Relaxed structures: I4/mmm TiGa3(101) on Fm-3m Cu(110)

2 cells of TiGa3(101) on 4 of Cu(110), with [11-1] along [1-10]; the film is strained by +2.9% and −1.6% in the plane and −0.2% along its normal. The learned potential PET-MAD placed the film on the substrate, for up to three pairs of terminations. DFT then relaxed up to 6 Å on each side of the interface, with the rest of the substrate held and the rest of the film rigid, and the same atoms of each slab alone.

The interface (40 Cu, 24 Ga and 8 Ti atoms), relaxed in r2SCAN+rVV10:
72
Lattice="-5.0479 0 0 -2.5239 -7.1388 0 0 0 38.4" pbc="T T F"
Cu -6.306 -5.356 6.731
Cu -3.782 -5.356 6.731
Cu -3.782 -1.787 6.731
Cu -1.258 -1.787 6.731
Cu -5.044 -3.571 7.866
Cu -2.52 -3.571 7.866
Cu -5.044 -0.002 7.866
Cu -2.52 -0.002 7.866
Cu -6.305 -5.354 9.163
Cu -3.781 -5.354 9.163
Cu -3.781 -1.784 9.163
Cu -1.257 -1.784 9.163
Cu -5.046 -3.57 10.398
Cu -2.523 -3.57 10.398
Cu -5.046 0 10.398
Cu -2.523 0 10.398
Cu -6.31 -5.354 11.636
Cu -3.786 -5.354 11.636
Cu -3.786 -1.785 11.636
Cu -1.262 -1.785 11.636
Cu -5.052 -7.136 12.923
Cu -2.529 -7.137 12.888
Cu -5.049 -3.576 12.902
Cu -2.528 -3.577 12.91
Cu -6.319 -5.356 14.174
Cu -3.797 -5.361 14.198
Cu -3.784 -1.791 14.163
Cu -1.276 -1.792 14.166
Cu -2.529 -7.129 15.363
Cu -5.071 -3.584 15.402
Cu -2.551 -3.621 15.441
Cu -5.051 -7.094 15.469
Cu -3.784 -1.786 16.617
Cu -1.369 -1.806 16.641
Cu -6.298 -5.357 16.74
Cu -3.795 -5.346 16.845
Cu -0.107 -0.189 17.756
Cu -5.081 -3.427 17.859
Cu -2.457 -3.586 18.014
Cu -5.106 -7.077 18.134
Ga -2.025 -5.64 19.206
Ga -3.623 -1.946 19.184
Ti -4.543 -4.738 19.921
Ti -0.944 -1.178 19.966
Ga -2.054 -3.603 20.735
Ga -3.261 -0.044 20.822
Ga -3.246 -6.217 21.638
Ga -4.583 -2.66 21.643
Ga -5.79 -5.132 22.521
Ga -2.012 -1.595 22.536
Ti -3.239 -4.16 23.35
Ti -4.499 -0.591 23.362
Ga -4.463 -6.695 24.227
Ga -5.728 -3.132 24.239
Ga -6.954 -5.67 25.084
Ga -3.168 -2.1 25.084
Ga -4.408 -4.627 25.945
Ga -0.622 -1.058 25.945
Ti -1.849 -3.607 26.805
Ti -3.111 -0.037 26.805
Ga -3.077 -6.152 27.657
Ga -4.339 -2.582 27.657
Ga -5.533 -5.105 28.52
Ga -1.748 -1.536 28.52
Ga -2.983 -4.063 29.291
Ga -4.245 -0.494 29.291
Ti -4.226 -6.623 30.27
Ti -5.488 -3.054 30.27
Ga -6.545 -5.547 31.158
Ga -2.759 -1.977 31.158
Ga -3.625 -4.33 31.786
Ga -4.887 -0.76 31.786

The strained slab of I4/mmm TiGa3(101) alone (24 Ga and 8 Ti atoms), relaxed in r2SCAN+rVV10:
32
Lattice="-5.0479 0 0 -2.5239 -7.1388 0 0 0 25.92" pbc="T T F"
Ga -2.356 -5.825 6.596
Ga -3.618 -2.255 6.596
Ti -4.601 -4.686 7.446
Ti -0.815 -1.117 7.446
Ga -1.997 -3.654 8.015
Ga -3.259 -0.085 8.015
Ga -3.226 -6.189 9.125
Ga -4.488 -2.62 9.125
Ga -5.784 -5.16 9.945
Ga -1.998 -1.59 9.945
Ti -3.217 -4.156 10.844
Ti -4.479 -0.587 10.844
Ga -4.475 -6.724 11.679
Ga -5.737 -3.155 11.679
Ga -6.952 -5.678 12.558
Ga -3.166 -2.109 12.558
Ga -4.406 -4.635 13.42
Ga -0.62 -1.066 13.42
Ti -1.847 -3.615 14.28
Ti -3.109 -0.046 14.28
Ga -3.075 -6.16 15.131
Ga -4.337 -2.591 15.131
Ga -5.532 -5.113 15.995
Ga -1.746 -1.544 15.995
Ga -2.981 -4.072 16.766
Ga -4.243 -0.502 16.766
Ti -4.224 -6.632 17.744
Ti -5.486 -3.062 17.744
Ga -6.543 -5.555 18.633
Ga -2.757 -1.986 18.633
Ga -3.623 -4.338 19.26
Ga -4.885 -0.769 19.26

The interface (40 Cu, 24 Ga and 8 Ti atoms), relaxed in r2SCAN+rVV10:
72
Lattice="-5.0479 0 0 -2.5239 -7.1388 0 0 0 38.4" pbc="T T F"
Cu -6.306 -5.356 6.668
Cu -3.782 -5.356 6.668
Cu -3.782 -1.787 6.668
Cu -1.258 -1.787 6.668
Cu -5.044 -3.571 7.803
Cu -2.52 -3.571 7.803
Cu -5.044 -0.002 7.803
Cu -2.52 -0.002 7.803
Cu -6.305 -5.354 9.1
Cu -3.781 -5.354 9.1
Cu -3.781 -1.784 9.1
Cu -1.257 -1.784 9.1
Cu -5.046 -3.57 10.335
Cu -2.523 -3.57 10.335
Cu -5.046 0 10.335
Cu -2.523 0 10.335
Cu -6.31 -5.354 11.573
Cu -3.786 -5.354 11.573
Cu -3.786 -1.785 11.573
Cu -1.262 -1.785 11.573
Cu -2.528 -7.137 12.844
Cu -5.053 -3.568 12.842
Cu -5.051 -7.137 12.852
Cu -2.517 -3.575 12.856
Cu -6.313 -5.355 14.112
Cu -3.791 -5.351 14.089
Cu -3.783 -1.787 14.083
Cu -1.264 -1.784 14.106
Cu -5.057 -3.577 15.341
Cu -5.035 -0.001 15.346
Cu -2.542 -3.563 15.391
Cu -2.518 -0.002 15.374
Cu -3.765 -5.394 16.577
Cu -6.338 -5.31 16.639
Cu -3.782 -1.77 16.575
Cu -1.261 -1.805 16.624
Cu -4.886 -3.649 17.817
Cu -5.189 -7.014 17.911
Cu -0.123 -0.062 17.871
Cu -2.354 -3.461 18.014
Ga -3.981 -1.764 19.027
Ga -3.511 -5.389 19.118
Ga -5.883 -4.453 19.875
Ga -1.698 -0.91 19.916
Ti -6.879 -6.957 20.757
Ti -3.087 -3.401 20.831
Ga -4.371 -5.974 21.608
Ga -5.569 -2.442 21.575
Ga -1.811 -4.945 22.516
Ga -3.072 -1.355 22.506
Ga -4.29 -3.898 23.336
Ga -0.497 -0.337 23.327
Ti -5.508 -6.444 24.199
Ti -1.728 -2.873 24.198
Ga -2.954 -5.435 25.069
Ga -4.216 -1.866 25.069
Ga -5.447 -4.397 25.924
Ga -1.662 -0.827 25.924
Ga -6.688 -6.923 26.785
Ga -2.902 -3.354 26.785
Ti -4.136 -5.914 27.62
Ti -5.397 -2.344 27.62
Ga -6.61 -4.898 28.523
Ga -2.824 -1.329 28.523
Ga -4.075 -3.859 29.313
Ga -0.289 -0.289 29.313
Ga -5.376 -6.425 30.329
Ga -1.59 -2.856 30.329
Ti -2.761 -5.383 31.011
Ti -4.023 -1.814 31.011
Ga -5.118 -4.292 31.82
Ga -1.332 -0.722 31.82

The strained slab of I4/mmm TiGa3(101) alone (24 Ga and 8 Ti atoms), relaxed in r2SCAN+rVV10:
32
Lattice="-5.0479 0 0 -2.5239 -7.1388 0 0 0 25.6" pbc="T T F"
Ga -3.771 -5.733 6.466
Ga -5.031 -2.162 6.466
Ga -5.867 -4.502 7.096
Ga -2.082 -0.935 7.094
Ti -6.904 -6.984 8.005
Ti -3.119 -3.415 8.005
Ga -4.347 -5.97 8.975
Ga -5.609 -2.4 8.975
Ga -1.804 -4.937 9.748
Ga -3.065 -1.368 9.748
Ga -4.264 -3.885 10.614
Ga -0.478 -0.316 10.614
Ti -5.498 -6.44 11.48
Ti -1.712 -2.871 11.48
Ga -2.922 -5.415 12.346
Ga -4.184 -1.846 12.346
Ga -5.415 -4.376 13.2
Ga -1.629 -0.807 13.2
Ga -6.655 -6.903 14.062
Ga -2.87 -3.333 14.062
Ti -4.103 -5.893 14.897
Ti -5.365 -2.324 14.897
Ga -6.578 -4.878 15.8
Ga -2.792 -1.309 15.8
Ga -4.043 -3.838 16.59
Ga -0.257 -0.269 16.59
Ga -5.344 -6.405 17.606
Ga -1.558 -2.836 17.606
Ti -2.729 -5.363 18.288
Ti -3.991 -1.794 18.288
Ga -5.086 -4.271 19.097
Ga -1.3 -0.702 19.097
